Relaxed structures from a DFT study of an N vacancy near the interface of pseudomorphic Al0.5Ga0.5N on GaN(0001)

They can include metastable forms and reference structures, such as a clean host or a free molecule. Learned potentials proposed many of the starting structures, and made any amorphous part.

A periodic cell (Al40Ga120N159, charge +3), relaxed in HSE06:
319
Lattice="12.7344 0 0 0 11.0283 0 0 0 25.6158" pbc="T T T"
N 0.001 1.84 0.739
N 3.18 1.837 0.692
N 6.368 1.839 0.733
N 9.549 1.837 0.692
N 1.588 4.593 0.694
N 4.775 4.596 0.735
N 7.957 4.593 0.69
N 11.144 4.596 0.738
N 12.731 7.35 0.693
N 3.184 7.353 0.735
N 6.364 7.351 0.688
N 9.553 7.353 0.735
N 1.593 10.111 0.736
N 4.772 10.108 0.688
N 7.96 10.11 0.733
N 11.14 10.109 0.691
Ga 4.77 0.915 1.335
Ga 7.962 0.921 1.348
Ga 11.137 0.916 1.339
Ga 3.177 3.673 1.339
Ga 6.371 3.678 1.349
Ga 9.545 3.673 1.339
Ga 1.586 6.43 1.339
Ga 4.78 6.436 1.349
Ga 7.952 6.43 1.335
Ga 3.188 9.193 1.349
Ga 6.361 9.187 1.335
Ga 9.554 9.193 1.349
Ga 12.728 9.187 1.336
Ga 1.595 0.922 1.353
Ga 0.004 3.679 1.356
Ga 11.146 6.435 1.353
N 1.591 0.92 3.314
N 4.773 0.917 3.298
N 7.959 0.919 3.306
N 11.141 0.918 3.306
N 0 3.677 3.319
N 3.179 3.676 3.305
N 6.367 3.676 3.306
N 9.549 3.676 3.305
N 1.589 6.43 3.306
N 4.777 6.434 3.306
N 7.955 6.432 3.298
N 11.143 6.432 3.314
N 3.185 9.191 3.307
N 6.364 9.189 3.298
N 9.551 9.191 3.307
N 12.731 9.189 3.3
Ga 3.186 1.837 3.923
Ga 6.365 1.837 3.92
Ga 9.547 1.837 3.922
Ga 12.732 1.837 3.928
Ga 1.592 4.595 3.931
Ga 4.775 4.596 3.92
Ga 7.956 4.597 3.923
Ga 11.14 4.594 3.928
Ga 0 7.354 3.923
Ga 3.185 7.352 3.92
Ga 6.367 7.354 3.924
Ga 9.545 7.352 3.92
Ga 1.591 10.106 3.92
Ga 4.776 10.109 3.924
Ga 7.955 10.108 3.921
Ga 11.141 10.107 3.923
N 3.186 1.836 5.891
N 6.365 1.838 5.888
N 9.546 1.836 5.89
N 12.732 1.839 5.912
N 1.589 4.594 5.913
N 4.776 4.596 5.888
N 7.955 4.596 5.889
N 11.142 4.593 5.911
N -0.001 7.355 5.892
N 3.185 7.353 5.889
N 6.366 7.352 5.89
N 9.545 7.353 5.888
N 1.591 10.105 5.889
N 4.775 10.109 5.891
N 7.956 10.108 5.888
N 11.14 10.105 5.891
Ga 1.601 0.911 6.495
Ga 4.778 0.916 6.505
Ga 7.952 0.915 6.504
Ga 11.13 0.911 6.495
Ga 3.194 3.671 6.496
Ga 6.365 3.674 6.503
Ga 9.537 3.671 6.495
Ga 12.732 3.676 6.51
Ga 1.594 6.445 6.496
Ga 4.777 6.434 6.505
Ga 7.955 6.434 6.505
Ga 11.138 6.445 6.495
Ga -0.001 9.193 6.505
Ga 3.186 9.19 6.504
Ga 6.366 9.189 6.506
Ga 9.544 9.19 6.504
N 1.604 0.907 8.475
N 4.776 0.918 8.476
N 7.954 0.917 8.478
N 11.126 0.906 8.472
N 3.197 3.67 8.473
N 6.364 3.672 8.478
N 9.532 3.669 8.471
N 1.595 6.45 8.474
N 4.776 6.432 8.479
N 7.955 6.432 8.476
N 11.137 6.45 8.475
N 3.187 9.191 8.479
N 6.365 9.189 8.475
N 9.543 9.19 8.479
N 12.733 9.191 8.479
N 12.732 3.675 8.559
Ga 12.731 1.776 9.029
Ga 1.643 4.625 9.031
Ga 11.087 4.623 9.029
Ga 3.193 1.833 9.089
Ga 6.364 1.835 9.094
Ga 9.539 1.832 9.088
Ga 4.785 4.598 9.091
Ga 7.944 4.599 9.088
Ga 0 7.359 9.088
Ga 3.195 7.36 9.092
Ga 6.367 7.356 9.092
Ga 9.534 7.359 9.091
Ga 1.596 10.095 9.092
Ga 4.781 10.111 9.091
Ga 7.95 10.109 9.094
Ga 11.135 10.095 9.089
N 3.183 1.84 11.067
N 6.363 1.835 11.067
N 9.55 1.838 11.067
N 12.728 1.808 11.067
N 1.612 4.608 11.069
N 4.772 4.595 11.068
N 7.958 4.597 11.062
N 11.114 4.605 11.066
N 9.544 7.348 11.069
N 0.001 7.351 11.068
N 3.183 7.351 11.069
N 6.369 7.354 11.064
N 1.587 10.105 11.071
N 4.779 10.113 11.061
N 7.952 10.109 11.066
N 11.142 10.104 11.065
Ga 12.731 3.674 11.15
Ga 1.609 0.909 11.666
Ga 4.779 0.914 11.697
Ga 7.949 0.914 11.686
Ga 11.119 0.903 11.674
Ga 3.2 3.667 11.68
Ga 6.366 3.67 11.67
Ga 9.526 3.665 11.673
Ga 4.782 6.436 11.68
Ga 7.949 6.432 11.691
Ga 1.594 6.453 11.681
Ga 11.139 6.452 11.666
Ga 3.195 9.195 11.669
Ga 6.363 9.19 11.697
Ga 9.539 9.191 11.672
Ga 12.73 9.191 11.693
N 1.629 0.939 13.638
N 7.99 0.939 13.648
N 6.399 3.676 13.634
N 4.809 6.449 13.648
N 11.178 6.458 13.638
N 3.229 9.225 13.635
N 9.562 9.208 13.636
N 4.74 0.909 13.673
N 11.095 0.883 13.664
N 9.504 3.65 13.663
N 3.173 3.658 13.664
N 1.575 6.442 13.666
N 7.927 6.408 13.673
N 6.335 9.175 13.672
N 12.703 9.169 13.676
Al 3.198 1.836 14.276
Ga 6.368 1.828 14.277
Al 9.53 1.825 14.277
Ga 4.846 4.604 14.277
Al 7.904 4.596 14.26
Al 0.004 7.358 14.277
Ga 3.243 7.412 14.278
Al 6.368 7.362 14.261
Ga 9.504 7.396 14.278
Ga 1.62 10.058 14.278
Al 4.789 10.122 14.261
Ga 7.945 10.117 14.276
Al 11.111 10.053 14.261
Ga 12.73 1.432 14.399
Al 1.977 4.82 14.397
Ga 10.791 4.795 14.398
N 1.56 4.579 16.145
N 7.929 4.573 16.148
N 11.109 10.094 16.149
N 3.152 1.82 16.158
N 9.516 1.818 16.158
N 0.027 1.853 16.222
N 6.395 1.855 16.228
N 4.801 4.611 16.224
N 11.169 4.613 16.222
N 6.335 7.331 16.151
N 12.702 7.338 16.158
N 3.21 7.369 16.224
N 9.582 7.366 16.223
N 1.62 10.131 16.224
N 4.743 10.09 16.152
N 7.987 10.124 16.227
Al 1.631 0.913 16.838
Ga 4.777 0.905 16.821
Al 7.952 0.914 16.814
Ga 11.092 0.898 16.85
Ga 3.205 3.646 16.848
Ga 9.507 3.645 16.85
Al 0.009 3.682 16.802
Al 6.373 3.673 16.816
Al 4.787 6.439 16.815
Ga 7.943 6.429 16.821
Ga 1.578 6.468 16.848
Al 11.152 6.471 16.838
Al 3.198 9.199 16.817
Ga 6.357 9.182 16.816
Al 9.547 9.195 16.816
Ga 12.723 9.196 16.825
N 1.624 0.94 18.702
N 7.993 0.939 18.695
N 0.034 3.696 18.672
N 6.401 3.697 18.695
N 4.808 6.453 18.694
N 11.178 6.452 18.702
N 3.215 9.21 18.695
N 9.586 9.209 18.694
N 4.742 0.901 18.764
N 11.111 0.901 18.772
N 3.151 3.658 18.77
N 9.52 3.658 18.772
N 1.559 6.415 18.77
N 7.928 6.414 18.762
N 6.335 9.172 18.762
N 12.702 9.173 18.764
Al 6.361 7.351 19.349
Ga 0.009 1.845 19.361
Al 3.182 1.831 19.36
Ga 6.375 1.843 19.355
Al 9.537 1.831 19.362
Al 1.584 4.591 19.354
Ga 4.789 4.605 19.36
Al 7.947 4.595 19.357
Ga 11.152 4.6 19.36
Ga 3.199 7.36 19.36
Ga 9.553 7.359 19.359
Al 12.727 7.353 19.361
Ga 1.601 10.111 19.362
Al 4.771 10.105 19.351
Ga 7.965 10.113 19.354
Al 11.134 10.1 19.358
N 3.148 1.818 21.235
N 9.515 1.818 21.237
N 1.554 4.574 21.23
N 7.924 4.575 21.234
N 6.332 7.331 21.23
N 12.699 7.333 21.236
N 4.739 10.089 21.231
N 11.108 10.089 21.235
N 0.029 1.858 21.3
N 6.397 1.856 21.301
N 4.804 4.612 21.302
N 11.174 4.612 21.3
N 3.213 7.369 21.302
N 9.581 7.369 21.302
N 1.621 10.127 21.303
N 7.989 10.127 21.299
Al 1.597 0.923 21.886
Ga 4.765 0.912 21.884
Al 7.963 0.921 21.884
Ga 11.131 0.913 21.887
Al 0.005 3.68 21.889
Ga 3.172 3.67 21.885
Al 6.372 3.679 21.884
Ga 9.539 3.67 21.886
Ga 1.581 6.427 21.886
Al 4.782 6.437 21.884
Ga 7.946 6.428 21.884
Al 11.147 6.437 21.885
Al 3.19 9.194 21.884
Ga 6.356 9.184 21.881
Al 9.555 9.194 21.884
Ga 12.723 9.185 21.888
N 1.625 0.94 23.771
N 4.74 0.9 23.831
N 7.993 0.939 23.77
N 11.109 0.9 23.833
N 0.034 3.696 23.773
N 3.148 3.657 23.832
N 6.401 3.696 23.77
N 9.517 3.657 23.832
N 1.557 6.412 23.832
N 7.925 6.414 23.831
N 4.809 6.453 23.769
N 11.177 6.452 23.771
N 3.217 9.21 23.77
N 6.332 9.171 23.829
N 9.585 9.21 23.77
N 12.7 9.17 23.834
Ga 0.005 1.841 24.406
Al 3.179 1.836 24.411
Ga 6.372 1.841 24.401
Al 9.546 1.836 24.412
Al 1.587 4.593 24.413
Ga 4.78 4.598 24.402
Al 7.954 4.593 24.41
Ga 11.147 4.598 24.406
Al 12.73 7.349 24.412
Ga 3.188 7.355 24.402
Al 6.362 7.35 24.409
Ga 9.556 7.355 24.402
Ga 1.597 10.113 24.404
Al 4.771 10.107 24.409
Ga 7.963 10.112 24.401
Al 11.137 10.107 24.412

A periodic cell (Al40Ga120N159, charge +2, net moment 1 μB), relaxed in HSE06:
319
Lattice="12.7344 0 0 0 11.0283 0 0 0 25.6158" pbc="T T T"
N 0.001 1.839 0.733
N 3.18 1.837 0.687
N 6.368 1.839 0.73
N 9.548 1.837 0.687
N 1.588 4.594 0.688
N 4.776 4.596 0.731
N 7.956 4.594 0.686
N 11.144 4.596 0.733
N 3.184 7.353 0.731
N 6.364 7.351 0.685
N 9.552 7.353 0.731
N 12.732 7.35 0.688
N 1.593 10.111 0.732
N 4.772 10.108 0.685
N 7.96 10.11 0.73
N 11.14 10.108 0.687
Ga 4.769 0.916 1.335
Ga 7.963 0.921 1.348
Ga 11.136 0.916 1.337
Ga 3.178 3.673 1.337
Ga 6.371 3.679 1.348
Ga 9.544 3.673 1.336
Ga 1.586 6.43 1.337
Ga 4.779 6.436 1.348
Ga 7.953 6.43 1.335
Ga 3.188 9.193 1.349
Ga 6.361 9.187 1.335
Ga 9.554 9.193 1.348
Ga 12.728 9.187 1.335
Ga 1.596 0.922 1.35
Ga 0.004 3.679 1.352
Ga 11.146 6.436 1.35
N 1.591 0.92 3.309
N 4.772 0.917 3.298
N 7.959 0.919 3.305
N 11.14 0.918 3.301
N 0 3.677 3.312
N 3.18 3.675 3.301
N 6.367 3.677 3.306
N 9.548 3.675 3.301
N 1.589 6.431 3.301
N 4.776 6.434 3.306
N 7.955 6.432 3.297
N 11.143 6.433 3.309
N 3.184 9.191 3.306
N 6.364 9.189 3.297
N 9.551 9.191 3.306
N 12.731 9.188 3.299
Ga 3.184 1.838 3.928
Ga 6.365 1.837 3.924
Ga 9.549 1.837 3.927
Ga 12.732 1.837 3.927
Ga 1.592 4.595 3.931
Ga 4.774 4.595 3.924
Ga 7.957 4.596 3.927
Ga 11.14 4.594 3.927
Ga 0 7.353 3.928
Ga 3.183 7.352 3.925
Ga 6.367 7.353 3.928
Ga 9.547 7.352 3.924
Ga 1.59 10.107 3.924
Ga 4.775 10.109 3.928
Ga 7.956 10.108 3.924
Ga 11.141 10.108 3.927
N 3.183 1.837 5.893
N 6.365 1.837 5.89
N 9.547 1.836 5.892
N 12.732 1.837 5.901
N 1.59 4.594 5.902
N 4.774 4.595 5.891
N 7.956 4.595 5.892
N 11.14 4.594 5.9
N -0.001 7.353 5.894
N 3.183 7.352 5.891
N 6.365 7.352 5.891
N 9.547 7.352 5.89
N 1.59 10.107 5.891
N 4.774 10.109 5.892
N 7.956 10.108 5.889
N 11.14 10.107 5.893
Ga 1.594 0.915 6.507
Ga 4.776 0.917 6.512
Ga 7.954 0.916 6.511
Ga 11.136 0.915 6.506
Ga 3.187 3.674 6.508
Ga 6.364 3.674 6.511
Ga 9.543 3.673 6.506
Ga 12.732 3.675 6.511
Ga 1.592 6.438 6.508
Ga 4.775 6.433 6.512
Ga 7.955 6.433 6.512
Ga 11.138 6.438 6.506
Ga 3.184 9.19 6.512
Ga 6.365 9.189 6.512
Ga 9.546 9.189 6.511
Ga 12.733 9.191 6.512
N 1.594 0.913 8.482
N 4.774 0.918 8.479
N 7.954 0.917 8.48
N 11.134 0.913 8.479
N 3.186 3.674 8.482
N 6.364 3.674 8.481
N 9.541 3.672 8.478
N 12.731 3.675 8.511
N 1.592 6.438 8.483
N 4.774 6.432 8.482
N 7.956 6.432 8.479
N 11.138 6.439 8.482
N 3.183 9.19 8.482
N 6.365 9.189 8.478
N 9.546 9.189 8.481
N 12.732 9.19 8.481
Ga 3.189 1.834 9.098
Ga 6.363 1.835 9.102
Ga 9.542 1.834 9.095
Ga 12.73 1.81 9.063
Ga 1.61 4.606 9.066
Ga 4.779 4.597 9.101
Ga 7.95 4.597 9.097
Ga 11.116 4.606 9.063
Ga -0.001 7.356 9.097
Ga 3.188 7.355 9.101
Ga 6.366 7.355 9.1
Ga 9.54 7.355 9.1
Ga 1.592 10.101 9.101
Ga 4.778 10.11 9.1
Ga 7.952 10.108 9.102
Ga 11.137 10.101 9.097
N 3.183 1.839 11.069
N 6.362 1.836 11.071
N 9.549 1.837 11.067
N 12.727 1.82 11.078
N 1.597 4.599 11.085
N 4.77 4.595 11.073
N 7.957 4.596 11.066
N 11.123 4.598 11.078
N 9.546 7.348 11.073
N 0.001 7.352 11.07
N 3.181 7.35 11.073
N 6.368 7.353 11.067
N 1.586 10.107 11.074
N 4.777 10.111 11.066
N 7.954 10.107 11.071
N 11.142 10.106 11.067
Ga 12.726 3.672 11.419
Ga 1.606 0.911 11.681
Ga 4.777 0.914 11.703
Ga 7.951 0.914 11.692
Ga 11.119 0.904 11.689
Ga 3.197 3.666 11.693
Ga 6.366 3.673 11.685
Ga 9.526 3.664 11.689
Ga 4.78 6.436 11.69
Ga 7.95 6.432 11.701
Ga 11.14 6.449 11.681
Ga 1.591 6.451 11.693
Ga 3.19 9.194 11.684
Ga 6.363 9.188 11.704
Ga 9.543 9.19 11.686
Ga 12.73 9.191 11.701
N 1.621 0.947 13.645
N 6.4 3.686 13.645
N 11.181 6.446 13.645
N 3.217 9.22 13.646
N 9.575 9.204 13.647
N 4.74 0.907 13.676
N 7.989 0.936 13.651
N 11.1 0.893 13.668
N 3.164 3.658 13.67
N 9.512 3.65 13.668
N 1.568 6.43 13.671
N 7.929 6.412 13.676
N 4.808 6.452 13.652
N 6.335 9.174 13.675
N 12.703 9.169 13.677
Ga 12.724 1.641 14.332
Al 3.192 1.836 14.272
Ga 6.368 1.833 14.277
Al 9.534 1.827 14.271
Ga 4.82 4.606 14.28
Al 7.93 4.599 14.264
Al 1.818 4.727 14.338
Ga 10.969 4.685 14.332
Al 0.002 7.356 14.272
Ga 3.221 7.389 14.28
Al 6.369 7.359 14.262
Ga 9.527 7.371 14.28
Ga 1.602 10.085 14.28
Al 4.782 10.117 14.262
Ga 7.953 10.111 14.277
Al 11.128 10.077 14.265
N 1.56 4.578 16.149
N 3.151 1.821 16.157
N 9.517 1.819 16.156
N 0.027 1.858 16.222
N 6.395 1.855 16.23
N 4.803 4.612 16.229
N 7.929 4.575 16.153
N 11.174 4.61 16.222
N 6.336 7.332 16.154
N 12.703 7.336 16.157
N 3.212 7.37 16.229
N 9.582 7.367 16.227
N 1.62 10.13 16.228
N 4.743 10.091 16.154
N 7.988 10.124 16.229
N 11.11 10.093 16.153
Al 1.617 0.917 16.819
Ga 4.773 0.909 16.814
Al 7.957 0.917 16.808
Ga 11.109 0.904 16.829
Al 0.007 3.681 16.802
Ga 3.196 3.656 16.831
Al 6.374 3.675 16.81
Ga 9.52 3.656 16.829
Al 4.785 6.439 16.81
Ga 7.946 6.429 16.815
Ga 1.581 6.455 16.831
Al 11.15 6.457 16.819
Al 3.195 9.199 16.811
Ga 6.358 9.184 16.812
Al 9.551 9.194 16.809
Ga 12.724 9.192 16.818
N 1.624 0.941 18.695
N 7.994 0.939 18.693
N 0.035 3.697 18.679
N 6.402 3.697 18.694
N 4.809 6.453 18.694
N 11.178 6.451 18.695
N 3.216 9.211 18.694
N 9.586 9.21 18.693
N 4.743 0.902 18.762
N 11.112 0.902 18.765
N 3.151 3.659 18.765
N 9.521 3.658 18.765
N 1.56 6.415 18.765
N 7.928 6.415 18.762
N 6.335 9.172 18.761
N 12.703 9.172 18.762
Al 3.18 1.833 19.348
Ga 6.376 1.843 19.347
Al 9.541 1.833 19.349
Al 1.585 4.592 19.346
Ga 4.788 4.604 19.35
Al 7.951 4.594 19.346
Ga 11.152 4.6 19.35
Al 6.361 7.351 19.343
Ga 9.557 7.358 19.348
Al 12.727 7.351 19.349
Al 4.77 10.106 19.343
Ga 7.966 10.114 19.346
Al 11.136 10.103 19.347
Ga 0.009 1.845 19.35
Ga 3.197 7.36 19.35
Ga 1.601 10.113 19.35
N 3.148 1.818 21.23
N 9.516 1.818 21.23
N 1.555 4.574 21.227
N 7.924 4.575 21.229
N 6.332 7.332 21.227
N 12.699 7.332 21.23
N 4.74 10.089 21.228
N 11.108 10.09 21.229
N 0.03 1.858 21.296
N 6.397 1.856 21.297
N 4.805 4.613 21.298
N 11.174 4.612 21.296
N 3.213 7.37 21.298
N 9.582 7.37 21.297
N 1.621 10.128 21.298
N 7.989 10.127 21.297
Al 1.597 0.923 21.877
Ga 4.765 0.913 21.875
Al 7.963 0.922 21.876
Ga 11.132 0.913 21.877
Al 0.005 3.68 21.879
Ga 3.173 3.67 21.877
Al 6.373 3.679 21.876
Ga 9.54 3.67 21.877
Ga 1.581 6.427 21.877
Al 4.781 6.437 21.876
Ga 7.948 6.428 21.875
Al 11.148 6.437 21.877
Al 3.189 9.194 21.876
Ga 6.356 9.184 21.874
Al 9.556 9.194 21.876
Ga 12.723 9.185 21.878
N 1.626 0.94 23.766
N 4.741 0.9 23.827
N 7.994 0.94 23.765
N 11.109 0.9 23.828
N 0.035 3.696 23.767
N 3.149 3.657 23.827
N 6.402 3.697 23.765
N 9.517 3.657 23.828
N 1.557 6.413 23.828
N 7.925 6.414 23.827
N 4.81 6.454 23.765
N 11.177 6.453 23.766
N 3.218 9.211 23.765
N 6.333 9.171 23.826
N 9.586 9.21 23.765
N 12.7 9.171 23.828
Ga 0.005 1.841 24.399
Al 3.179 1.836 24.406
Ga 6.372 1.841 24.396
Al 9.546 1.836 24.406
Al 1.587 4.593 24.407
Ga 4.78 4.598 24.397
Al 7.955 4.593 24.405
Ga 11.148 4.598 24.399
Al 12.73 7.35 24.406
Ga 3.189 7.356 24.397
Al 6.363 7.35 24.404
Ga 9.556 7.355 24.397
Ga 1.597 10.113 24.398
Al 4.771 10.107 24.404
Ga 7.964 10.112 24.396
Al 11.138 10.107 24.406

A periodic cell (Al40Ga120N159, charge +1), relaxed in HSE06:
319
Lattice="12.7344 0 0 0 11.0283 0 0 0 25.6158" pbc="T T T"
N 0.001 1.84 0.728
N 3.18 1.837 0.682
N 6.368 1.84 0.726
N 9.548 1.837 0.682
N 1.589 4.594 0.683
N 4.776 4.596 0.727
N 7.956 4.594 0.682
N 11.144 4.597 0.727
N 3.184 7.354 0.727
N 6.364 7.351 0.682
N 9.552 7.354 0.726
N 12.732 7.352 0.683
N 1.593 10.111 0.727
N 4.772 10.109 0.682
N 7.96 10.111 0.726
N 11.14 10.108 0.682
Ga 1.596 0.922 1.348
Ga 4.769 0.917 1.334
Ga 7.963 0.922 1.347
Ga 11.136 0.916 1.334
Ga 0.004 3.679 1.349
Ga 3.178 3.674 1.335
Ga 6.371 3.679 1.347
Ga 9.545 3.674 1.334
Ga 1.586 6.431 1.335
Ga 4.779 6.436 1.348
Ga 7.953 6.431 1.334
Ga 11.147 6.437 1.348
Ga 3.188 9.193 1.348
Ga 6.361 9.188 1.333
Ga 9.555 9.193 1.347
Ga 12.728 9.188 1.335
N 1.592 0.92 3.306
N 4.771 0.918 3.297
N 7.959 0.92 3.304
N 11.139 0.918 3.297
N 0 3.677 3.307
N 3.179 3.675 3.298
N 6.367 3.677 3.305
N 9.547 3.675 3.297
N 1.588 6.432 3.298
N 4.775 6.434 3.305
N 7.955 6.432 3.296
N 11.143 6.434 3.306
N 3.183 9.191 3.305
N 6.363 9.189 3.295
N 9.551 9.191 3.304
N 12.731 9.189 3.298
Ga 3.183 1.839 3.933
Ga 6.364 1.837 3.927
Ga 9.55 1.838 3.932
Ga 12.731 1.837 3.929
Ga 1.591 4.596 3.933
Ga 4.772 4.594 3.929
Ga 7.958 4.596 3.931
Ga 11.14 4.594 3.929
Ga -0.001 7.352 3.933
Ga 3.18 7.351 3.929
Ga 6.366 7.353 3.931
Ga 9.548 7.351 3.928
Ga 1.589 10.109 3.929
Ga 4.774 10.11 3.931
Ga 7.956 10.108 3.927
Ga 11.142 10.11 3.932
N 3.18 1.839 5.896
N 6.364 1.837 5.89
N 9.549 1.838 5.894
N 12.731 1.838 5.894
N 1.589 4.595 5.897
N 4.771 4.594 5.894
N 7.957 4.594 5.894
N 11.14 4.594 5.894
N 3.179 7.351 5.894
N 6.365 7.352 5.892
N 9.549 7.351 5.892
N 12.733 7.351 5.897
N 1.589 10.109 5.893
N 4.773 10.109 5.892
N 7.956 10.108 5.89
N 11.14 10.109 5.894
Ga 1.589 0.918 6.52
Ga 4.773 0.918 6.519
Ga 7.955 0.917 6.518
Ga 11.14 0.918 6.52
Ga 3.18 3.676 6.523
Ga 6.364 3.675 6.519
Ga 9.547 3.675 6.519
Ga 12.731 3.675 6.519
Ga 1.59 6.432 6.524
Ga 4.773 6.433 6.519
Ga 7.956 6.433 6.519
Ga 11.139 6.432 6.52
Ga 3.181 9.19 6.519
Ga 6.365 9.19 6.518
Ga 9.547 9.189 6.518
Ga 12.732 9.19 6.519
N 1.586 0.919 8.49
N 4.771 0.918 8.481
N 7.954 0.917 8.482
N 11.14 0.918 8.486
N 3.176 3.677 8.492
N 6.362 3.675 8.484
N 9.548 3.675 8.486
N 12.73 3.674 8.492
N 1.589 6.428 8.493
N 4.772 6.433 8.485
N 7.956 6.432 8.481
N 11.139 6.43 8.49
N 3.179 9.189 8.485
N 6.364 9.189 8.48
N 9.547 9.188 8.483
N 12.732 9.189 8.483
Ga 3.183 1.836 9.108
Ga 6.362 1.836 9.11
Ga 9.545 1.835 9.105
Ga 12.728 1.836 9.107
Ga 1.585 4.592 9.113
Ga 4.772 4.596 9.11
Ga 7.954 4.596 9.106
Ga 11.137 4.592 9.107
Ga 3.182 7.352 9.111
Ga 6.366 7.353 9.107
Ga 9.545 7.351 9.11
Ga 12.732 7.353 9.108
Ga 1.588 10.107 9.11
Ga 4.774 10.109 9.107
Ga 7.954 10.107 9.11
Ga 11.139 10.106 9.106
N 3.183 1.839 11.072
N 6.361 1.836 11.074
N 9.546 1.836 11.068
N 12.724 1.839 11.093
N 1.575 4.587 11.109
N 4.768 4.594 11.077
N 7.957 4.596 11.069
N 11.137 4.588 11.093
N 3.178 7.35 11.078
N 9.548 7.346 11.077
N 0 7.354 11.072
N 6.367 7.352 11.07
N 1.585 10.11 11.077
N 4.775 10.11 11.069
N 7.954 10.104 11.074
N 11.141 10.108 11.069
Ga 1.596 0.919 11.693
Ga 4.773 0.915 11.708
Ga 7.953 0.915 11.697
Ga 11.125 0.91 11.702
Ga 3.186 3.669 11.702
Ga 6.366 3.674 11.694
Ga 9.533 3.667 11.701
Ga 12.716 3.667 11.696
Ga 1.586 6.441 11.703
Ga 4.777 6.436 11.697
Ga 7.953 6.431 11.707
Ga 11.142 6.438 11.693
Ga 3.184 9.194 11.694
Ga 6.362 9.188 11.709
Ga 9.548 9.188 11.696
Ga 12.729 9.191 11.707
N 4.74 0.906 13.678
N 7.987 0.933 13.653
N 11.107 0.904 13.673
N 1.609 0.963 13.652
N 3.157 3.66 13.676
N 6.403 3.691 13.652
N 9.523 3.651 13.673
N 1.564 6.422 13.677
N 7.931 6.413 13.678
N 11.19 6.429 13.652
N 4.806 6.455 13.655
N 3.209 9.222 13.653
N 6.335 9.174 13.678
N 9.585 9.201 13.654
N 12.703 9.172 13.678
Al 3.185 1.837 14.266
Ga 6.369 1.836 14.276
Al 9.539 1.83 14.262
Ga 12.716 1.828 14.265
Ga 4.804 4.605 14.278
Al 7.956 4.598 14.262
Ga 11.126 4.586 14.265
Al 1.716 4.669 14.297
Ga 9.55 7.349 14.276
Al -0.001 7.356 14.266
Ga 3.205 7.378 14.278
Al 6.37 7.356 14.262
Ga 1.587 10.114 14.277
Al 4.777 10.114 14.261
Ga 7.96 10.107 14.275
Al 11.14 10.101 14.262
N 1.558 4.577 16.143
N 3.153 1.823 16.155
N 9.517 1.819 16.153
N 0.028 1.871 16.207
N 6.396 1.856 16.23
N 4.805 4.614 16.23
N 7.931 4.576 16.154
N 11.184 4.606 16.207
N 6.337 7.333 16.155
N 12.705 7.337 16.154
N 3.212 7.372 16.23
N 9.584 7.367 16.227
N 1.619 10.133 16.228
N 4.744 10.092 16.155
N 7.989 10.125 16.23
N 11.112 10.094 16.154
Al 1.602 0.926 16.796
Ga 4.771 0.912 16.807
Al 7.962 0.92 16.8
Ga 11.126 0.914 16.803
Al 0.007 3.681 16.8
Ga 3.189 3.663 16.814
Al 6.377 3.678 16.802
Ga 9.538 3.666 16.803
Ga 1.582 6.446 16.814
Al 4.785 6.44 16.803
Ga 7.951 6.429 16.806
Al 11.152 6.441 16.795
Al 3.191 9.2 16.802
Ga 6.359 9.185 16.805
Al 9.556 9.194 16.799
Ga 12.725 9.191 16.807
N 1.623 0.943 18.684
N 7.995 0.94 18.69
N 0.037 3.699 18.684
N 6.403 3.697 18.691
N 11.179 6.45 18.684
N 4.81 6.455 18.692
N 3.217 9.213 18.691
N 9.587 9.21 18.689
N 4.743 0.903 18.76
N 11.115 0.904 18.754
N 3.152 3.661 18.759
N 9.524 3.66 18.754
N 1.561 6.415 18.759
N 7.929 6.416 18.759
N 6.336 9.174 18.76
N 12.704 9.173 18.759
Ga 0.009 1.845 19.338
Al 3.178 1.835 19.335
Ga 6.377 1.844 19.337
Al 9.546 1.836 19.333
Al 1.587 4.593 19.338
Ga 4.787 4.603 19.338
Al 7.955 4.594 19.334
Ga 11.153 4.601 19.338
Al 12.728 7.35 19.335
Ga 3.195 7.361 19.339
Al 6.363 7.351 19.335
Ga 9.561 7.358 19.334
Ga 1.6 10.117 19.336
Al 4.771 10.107 19.335
Ga 7.968 10.115 19.336
Al 11.137 10.107 19.333
N 3.148 1.819 21.223
N 9.517 1.819 21.221
N 1.557 4.576 21.224
N 7.926 4.575 21.222
N 6.333 7.333 21.224
N 12.7 7.333 21.222
N 4.741 10.09 21.224
N 11.108 10.091 21.222
N 0.031 1.858 21.292
N 6.398 1.857 21.293
N 4.806 4.614 21.293
N 11.175 4.614 21.291
N 3.214 7.371 21.293
N 9.583 7.37 21.291
N 1.622 10.129 21.291
N 7.99 10.128 21.292
Al 1.597 0.924 21.868
Ga 4.766 0.914 21.866
Al 7.965 0.923 21.866
Ga 11.132 0.914 21.867
Al 0.006 3.681 21.869
Ga 3.174 3.671 21.867
Al 6.374 3.68 21.867
Ga 9.541 3.671 21.866
Ga 1.582 6.429 21.868
Al 4.782 6.438 21.868
Ga 7.95 6.428 21.866
Al 11.149 6.438 21.868
Al 3.189 9.195 21.867
Ga 6.358 9.185 21.866
Al 9.557 9.194 21.866
Ga 12.724 9.186 21.866
N 1.626 0.941 23.76
N 4.741 0.901 23.822
N 7.994 0.941 23.759
N 11.109 0.9 23.822
N 0.035 3.697 23.761
N 3.15 3.658 23.822
N 6.402 3.698 23.76
N 9.517 3.657 23.822
N 1.558 6.414 23.822
N 7.926 6.414 23.821
N 4.81 6.454 23.76
N 11.178 6.454 23.76
N 3.218 9.212 23.76
N 6.333 9.172 23.822
N 9.586 9.211 23.759
N 12.7 9.171 23.821
Ga 0.005 1.842 24.392
Al 3.18 1.837 24.4
Ga 6.373 1.842 24.39
Al 9.547 1.837 24.399
Al 1.588 4.594 24.401
Ga 4.781 4.599 24.391
Al 7.955 4.594 24.399
Ga 11.148 4.599 24.392
Ga 3.189 7.356 24.391
Al 6.364 7.351 24.399
Ga 9.556 7.356 24.391
Al 12.73 7.351 24.4
Ga 1.597 10.113 24.391
Al 4.771 10.108 24.399
Ga 7.965 10.113 24.39
Al 11.139 10.108 24.399
